Relaxed structures: Fm-3m Ca(111) on P63/mcm Hf5Si3(0001)

4 cells of Ca(111) on 1 of Hf5Si3(0001), with [1-10] along [11-20]; the film is strained by −0.1% and −0.1% in the plane and +0.1% along its normal. The learned potential PET-MAD placed the film on the substrate, for up to three pairs of terminations. DFT then relaxed up to 6 Å on each side of the interface, with the rest of the substrate held and the rest of the film rigid, and the same atoms of each slab alone.

The interface (Ca16Hf25Si15), relaxed in r2SCAN+rVV10:
56
Lattice="7.8458 0 0 -3.9229 6.7946 0 0 0 38.4" pbc="T T F"
Hf 3.925 2.274 7.011
Hf -0.007 4.535 7.01
Si 3.112 0.004 8.326
Si -1.552 2.695 8.331
Si 2.367 4.103 8.33
Hf 5.887 0.003 8.546
Hf 0.982 1.697 8.544
Hf -2.944 5.105 8.544
Hf 3.925 2.264 9.732
Hf -0.001 4.53 9.732
Hf 1.988 0 11.144
Hf 6.851 1.722 11.144
Si 1.532 2.652 11.148
Hf 2.928 5.07 11.143
Si 4.784 -0.001 11.151
Si -2.39 4.141 11.151
Hf 3.923 2.265 12.506
Hf 0 4.53 12.506
Si 3.064 0 13.87
Hf 5.865 0 13.87
Hf 0.991 1.716 13.87
Si -1.532 2.654 13.87
Si 2.391 4.141 13.87
Hf -2.932 5.079 13.87
Hf 3.915 2.263 15.263
Hf 0.008 4.535 15.263
Si 4.773 0.007 16.623
Hf -0.996 1.726 16.56
Si 1.53 2.667 16.627
Si -2.373 4.11 16.599
Hf 2.936 5.071 16.607
Hf -1.935 6.787 16.61
Hf 3.869 2.243 18.134
Hf 0.034 4.574 18.138
Hf 4.904 5.083 19.102
Hf 5.976 0.036 19.181
Hf 0.91 1.647 19.187
Si 6.287 2.697 19.207
Si 3.042 0.001 19.42
Si 2.392 4.153 19.398
Ca 3.183 2.189 21.606
Ca 0.505 5.17 21.629
Ca -1.173 2.094 22.04
Ca -3.301 5.93 22.038
Ca 4.644 0.92 25.039
Ca 2.653 4.403 25.035
Ca -1.335 4.412 25.117
Ca 0.769 1.098 25.181
Ca 0.706 3.278 28.296
Ca 4.629 3.278 28.296
Ca -1.255 6.676 28.296
Ca 2.668 6.676 28.296
Ca 2.665 2.155 31.44
Ca 6.588 2.155 31.44
Ca 0.703 5.552 31.44
Ca 4.626 5.552 31.44

The strained slab of Fm-3m Ca(111) alone (Ca16), relaxed in r2SCAN+rVV10:
16
Lattice="7.8458 0 0 -3.9229 6.7946 0 0 0 23.04" pbc="T T F"
Ca 2.646 2.17 6.791
Ca 6.57 2.172 6.796
Ca 0.684 5.568 6.789
Ca 4.607 5.568 6.794
Ca 0.685 1.043 9.915
Ca 4.611 1.042 9.914
Ca -1.274 4.441 9.916
Ca 2.649 4.438 9.915
Ca 0.682 3.309 13.107
Ca 4.605 3.309 13.107
Ca -1.279 6.707 13.107
Ca 2.644 6.707 13.107
Ca 2.641 2.186 16.251
Ca 6.564 2.186 16.251
Ca 0.679 5.583 16.251
Ca 4.602 5.583 16.251

The interface (Ca16Hf25Si15), relaxed in r2SCAN+rVV10:
56
Lattice="7.8458 0 0 -3.9229 6.7946 0 0 0 38.4" pbc="T T F"
Hf 3.921 2.276 6.878
Si 3.115 0.045 8.174
Si 6.253 2.673 8.178
Si 2.405 4.081 8.184
Hf 5.927 0.002 8.373
Hf 0.963 1.666 8.371
Hf -2.965 5.138 8.373
Hf -0.004 4.531 9.383
Hf 3.924 2.264 9.59
Hf 1.989 0.004 10.941
Hf 6.845 1.721 10.94
Si 1.515 2.664 10.935
Si -2.373 4.148 10.935
Hf 2.929 5.066 10.939
Si 0.856 6.774 10.936
Hf 3.922 2.263 12.3
Hf -0.002 4.529 12.28
Si 3.064 0 13.665
Hf 5.865 0 13.665
Hf 0.991 1.716 13.665
Si -1.532 2.654 13.665
Si 2.391 4.141 13.665
Hf -2.932 5.079 13.665
Hf 3.923 2.266 15.037
Hf -0.001 4.529 15.039
Hf 1.978 0.003 16.394
Hf 6.851 1.716 16.394
Si 1.518 2.666 16.399
Si -2.372 4.146 16.401
Hf 2.935 5.075 16.39
Si 0.855 6.775 16.397
Hf 3.924 2.262 17.755
Hf 0.001 4.529 17.892
Hf 5.91 0.018 19.006
Hf 0.983 1.667 19.007
Hf 4.88 5.107 19.009
Si 3.1 0.001 19.204
Si -1.549 2.682 19.2
Si 2.375 4.11 19.202
Hf 3.926 2.267 20.445
Ca 0.003 4.529 21.167
Ca 1.974 0.598 22.15
Ca 6.356 1.406 22.143
Ca 3.46 4.799 22.146
Ca 1.86 3.285 25.092
Ca -2.009 3.551 25.085
Ca 0.158 6.767 25.09
Ca 0.005 0.004 25.381
Ca 0.005 2.269 28.372
Ca 3.928 2.269 28.372
Ca -1.957 5.666 28.372
Ca 1.966 5.666 28.372
Ca 1.963 1.146 31.516
Ca 5.886 1.146 31.516
Ca 0.002 4.543 31.516
Ca 3.924 4.543 31.516

The interface (Ca16Hf25Si15), relaxed in r2SCAN+rVV10:
56
Lattice="7.8458 0 0 -3.9229 6.7946 0 0 0 38.4" pbc="T T F"
Si 3.053 0.001 7.276
Hf 5.935 0.001 7.346
Hf 0.961 1.66 7.343
Si -1.523 2.64 7.273
Si 2.4 4.156 7.275
Hf -2.965 5.14 7.344
Hf 3.923 2.266 8.396
Hf -0.003 4.529 8.395
Si 4.772 0 9.91
Si 1.536 2.66 9.91
Si -2.386 4.133 9.912
Hf 1.981 0.001 9.964
Hf 6.853 1.718 9.965
Hf 2.929 5.074 9.965
Hf 3.923 2.264 11.269
Hf -0.001 4.529 11.268
Si 3.064 0 12.655
Hf 5.865 0 12.655
Hf 0.991 1.716 12.655
Si -1.532 2.654 12.655
Si 2.391 4.141 12.655
Hf -2.932 5.079 12.655
Hf 3.923 2.265 14.019
Hf 0 4.53 14.019
Hf 1.971 0 15.356
Si 4.773 0 15.389
Hf -0.985 1.707 15.357
Si 1.537 2.662 15.386
Si -2.386 4.133 15.387
Hf 2.938 5.088 15.358
Hf 3.923 2.264 16.784
Hf -0.001 4.529 16.785
Hf 0.965 1.675 18.006
Hf -2.954 5.116 18.013
Hf 1.985 6.792 18.02
Si 3.092 0 18.211
Si -1.547 2.679 18.213
Si 2.374 4.11 18.212
Hf 3.925 2.261 19.449
Hf -0.001 4.531 19.457
Ca 0.037 0.016 20.892
Ca 3.782 0.019 21.776
Ca 5.971 3.241 21.764
Ca 2.084 3.564 21.756
Ca 0.086 2.224 24.835
Ca 2.009 5.735 24.849
Ca 3.952 2.268 24.909
Ca -1.988 5.634 24.851
Ca 1.998 1.133 28.068
Ca 5.921 1.133 28.068
Ca 0.037 4.53 28.068
Ca 3.96 4.53 28.068
Ca 0.034 0.01 31.212
Ca 3.956 0.01 31.212
Ca -1.928 3.407 31.212
Ca 1.995 3.407 31.212
